Relaxed structures: P-3m1 Sc2C(0001) on Ccce AuSn4(001)

4 cells of Sc2C(0001) on 1 of AuSn4(001), with [2-1-10] along [100]; the film is strained by +2.6% and −1.7% in the plane and +0.3% along its normal. The learned potential PET-MAD placed the film on the substrate, for up to three pairs of terminations. DFT then relaxed up to 6 Å on each side of the interface, with the rest of the substrate held and the rest of the film rigid, and the same atoms of each slab alone.

The interface (4 Au, 12 C, 24 Sc and 16 Sn atoms), relaxed in r2SCAN+rVV10:
56
Lattice="6.5326 0 0 3.2663 5.9015 0 0 0 40.32" pbc="T T F"
Sn 5.284 1.385 6.618
Sn 4.532 4.513 6.627
Au 3.271 0.008 7.84
Sn 1.023 1.556 8.535
Sn 8.782 4.354 8.533
Sn 4.442 1.577 9.802
Sn 5.359 4.329 9.794
Au 0 0.001 10.818
Sn 2.198 1.545 11.886
Sn 7.601 4.356 11.886
Sn 5.464 1.545 12.982
Sn 4.335 4.356 12.982
Au 6.545 5.865 13.924
Sn 8.843 4.791 15.096
Sn 2.247 1.77 15.693
Sn 6.077 3.305 15.672
Sn 4.137 2.042 17.907
Sn 5.559 5.23 17.887
Sn 8.88 5.229 17.924
Au 7.232 2.003 18.184
Sc 2.369 3.12 20.341
Sc 0.748 0.204 20.396
Sc 4.004 0.176 20.404
Sc 5.667 3.123 20.363
C 2.378 1.16 21.622
C 5.643 1.16 21.624
C 4.009 4.104 21.589
C 7.281 4.107 21.603
Sc 4.009 2.16 22.819
Sc 7.28 2.157 22.833
Sc 5.642 5.094 22.823
Sc 8.914 5.095 22.817
Sc 2.439 1.082 25.857
Sc 5.705 1.082 25.857
Sc 4.072 4.033 25.857
Sc 7.338 4.033 25.857
C 4.072 2.065 27.089
C 7.338 2.065 27.089
C 5.705 5.016 27.089
C 8.972 5.016 27.089
Sc 0.806 0.097 28.322
Sc 4.072 0.097 28.322
Sc 2.439 3.048 28.322
Sc 5.705 3.048 28.322
Sc 2.461 1.131 31.341
Sc 5.727 1.131 31.341
Sc 4.094 4.081 31.341
Sc 7.361 4.081 31.341
C 4.092 2.111 32.608
C 7.358 2.111 32.608
C 5.725 5.061 32.608
C 8.991 5.061 32.608
Sc 0.827 0.145 33.767
Sc 4.094 0.145 33.767
Sc 2.46 3.096 33.767
Sc 5.727 3.096 33.767

The strained slab of P-3m1 Sc2C(0001) alone (12 C and 24 Sc atoms), relaxed in r2SCAN+rVV10:
36
Lattice="6.5326 0 0 3.2663 5.9015 0 0 0 26.88" pbc="T T F"
Sc 1.093 0.031 6.791
Sc 4.359 0.031 6.791
Sc 2.726 2.982 6.791
Sc 5.992 2.982 6.791
C 2.725 1.025 7.873
C 5.991 1.025 7.873
C 4.358 3.975 7.873
C 7.625 3.975 7.873
Sc 4.361 2 9.21
Sc 7.627 2 9.21
Sc 5.994 4.95 9.21
Sc 9.26 4.95 9.21
Sc 2.756 0.937 12.173
Sc 6.023 0.937 12.173
Sc 4.39 3.887 12.173
Sc 7.656 3.887 12.173
C 1.123 1.92 13.406
C 4.39 1.92 13.406
C 2.757 4.871 13.406
C 6.023 4.871 13.406
Sc 2.757 2.902 14.638
Sc 6.023 2.902 14.638
Sc 4.39 5.853 14.638
Sc 7.656 5.853 14.638
Sc 2.779 0.985 17.658
Sc 6.045 0.985 17.658
Sc 4.412 3.936 17.658
Sc 7.678 3.936 17.658
C 1.143 1.965 18.925
C 4.41 1.965 18.925
C 2.777 4.916 18.925
C 6.043 4.916 18.925
Sc 2.778 2.95 20.083
Sc 6.044 2.95 20.083
Sc 4.411 5.901 20.083
Sc 7.678 5.901 20.083
